Relaxed crystal structures

Mn2V2O7 (C2/m), relaxed in r2SCAN+U:
{"group": "C2/m", "cell": {"a": 6.583, "b": 8.743, "c": 4.983, "beta": 102.82}, "sites": [["Mn", "4g", 0, 0.311, 0], ["V", "4i", 0.2394, 0, 0.4013], ["O", "2c", 0, 0, 0.5], ["O", "4i", 0.4134, 0, 0.7189], ["O", "8j", 0.2324, 0.1624, 0.21]]}

SrV4O10 (P-1), relaxed in r2SCAN+U:
{"group": "P-1", "cell": {"a": 6.155, "b": 7.34, "c": 8.951, "alpha": 89.88, "beta": 87.73, "gamma": 72.61}, "sites": [["Sr", "2i", 0.1812, 0.2065, 0.0158], ["V", "2i", 0.1188, 0.9655, 0.6609], ["V", "2i", 0.1335, 0.4709, 0.6604], ["V", "2i", 0.4578, 0.3808, 0.3394], ["V", "2i", 0.4736, 0.8872, 0.3359], ["O", "2i", 0.075, 0.4938, 0.8424], ["O", "2i", 0.0836, 0.9644, 0.8447], ["O", "2i", 0.1564, 0.9655, 0.397], ["O", "2i", 0.1743, 0.4532, 0.4095], ["O", "2i", 0.198, 0.1934, 0.6458], ["O", "2i", 0.2044, 0.7052, 0.6292], ["O", "2i", 0.4344, 0.3631, 0.1625], ["O", "2i", 0.4506, 0.9186, 0.1544], ["O", "2i", 0.4698, 0.8777, 0.6019], ["O", "2i", 0.4704, 0.3874, 0.6327]]}

Mn3V2O8 (Cmce), relaxed in r2SCAN+U:
{"group": "Cmce", "cell": {"a": 6.223, "b": 11.736, "c": 8.473}, "sites": [["Mn", "4a", 0, 0, 0], ["Mn", "8e", 0.25, 0.1365, 0.25], ["V", "8f", 0, 0.121, 0.6188], ["O", "8f", 0, 0.0018, 0.7499], ["O", "8f", 0, 0.2466, 0.7235], ["O", "16g", 0.2239, 0.1173, 0.5027]]}

Rb2V3O8 (P4bm), relaxed in r2SCAN+U:
{"group": "P4bm", "cell": {"a": 8.898, "c": 5.614}, "sites": [["Rb", "4c", 0.1698, 0.6698, 0], ["V", "2a", 0, 0, 0.4695], ["V", "4c", 0.3664, 0.8664, 0.4749], ["O", "2a", 0, 0, 0.7546], ["O", "2b", 0.5, 0, 0.3594], ["O", "4c", 0.3703, 0.8703, 0.7655], ["O", "8d", 0.085, 0.1929, 0.3672]]}

Ba2VO4 (P21/c), relaxed in r2SCAN+U:
{"group": "P2_1/c", "cell": {"a": 6.129, "b": 7.689, "c": 11.644, "beta": 117.86}, "sites": [["Ba", "4e", 0.0265, 0.0043, 0.3029], ["Ba", "4e", 0.3155, 0.6565, 0.5751], ["V", "4e", 0.3401, 0.2193, 0.5816], ["O", "4e", 0.1421, 0.178, 0.1353], ["O", "4e", 0.2468, 0.174, 0.9268], ["O", "4e", 0.2904, 0.5078, 0.0824], ["O", "4e", 0.3358, 0.7406, 0.3314]]}
